Relaxed crystal structures

Cs2GdAlO4 (I-4), relaxed in r2SCAN:
{"group": "I-4", "cell": {"a": 6.142, "c": 8.682}, "sites": [["Gd", "2a", 0, 0, 0], ["Al", "2c", 0, 0.5, 0.25], ["Cs", "2b", 0, 0, 0.5], ["Cs", "2d", 0, 0.5, 0.75], ["O", "8g", 0.0934, 0.2789, 0.1357]]}

Cs2GdGaO4 (I-4), relaxed in r2SCAN:
{"group": "I-4", "cell": {"a": 6.21, "c": 8.729}, "sites": [["Gd", "2a", 0, 0, 0], ["Ga", "2c", 0, 0.5, 0.25], ["Cs", "2b", 0, 0, 0.5], ["Cs", "2d", 0, 0.5, 0.75], ["O", "8g", 0.1048, 0.273, 0.1333]]}

Cs2GdGaO4 (P21), relaxed in r2SCAN:
{"group": "P2_1", "cell": {"a": 6.168, "b": 8.73, "c": 6.244, "beta": 90.52}, "sites": [["Cs", "2a", 0.1868, 0, 0.23], ["Cs", "2a", 0.2959, 0.7627, 0.7243], ["Gd", "2a", 0.2934, 0.2542, 0.7698], ["Ga", "2a", 0.2114, 0.5045, 0.2741], ["O", "2a", 0.0668, 0.0771, 0.6778], ["O", "2a", 0.1981, 0.3464, 0.0762], ["O", "2a", 0.3221, 0.4337, 0.5341], ["O", "2a", 0.3859, 0.6632, 0.1802]]}

Cs2GdInO4 (P21), relaxed in r2SCAN:
{"group": "P2_1", "cell": {"a": 6.34, "b": 8.945, "c": 6.433, "beta": 90.23}, "sites": [["Cs", "2a", 0.1972, 0, 0.23], ["Cs", "2a", 0.2929, 0.7627, 0.7269], ["Gd", "2a", 0.2964, 0.2555, 0.7721], ["In", "2a", 0.207, 0.5048, 0.2755], ["O", "2a", 0.0934, 0.0787, 0.6593], ["O", "2a", 0.1791, 0.3298, 0.0703], ["O", "2a", 0.3372, 0.4383, 0.5557], ["O", "2a", 0.3892, 0.6762, 0.1624]]}

Cs2TlGdO4 (P21), relaxed in r2SCAN:
{"group": "P2_1", "cell": {"a": 6.475, "b": 8.785, "c": 6.47, "beta": 89.96}, "sites": [["Cs", "2a", 0.2403, 0, 0.2171], ["Cs", "2a", 0.2563, 0.7508, 0.7191], ["Gd", "2a", 0.2711, 0.2503, 0.751], ["Tl", "2a", 0.2292, 0.5, 0.2533], ["O", "2a", 0.048, 0.097, 0.6137], ["O", "2a", 0.1184, 0.348, 0.018], ["O", "2a", 0.3848, 0.4107, 0.5231], ["O", "2a", 0.455, 0.6481, 0.116]]}
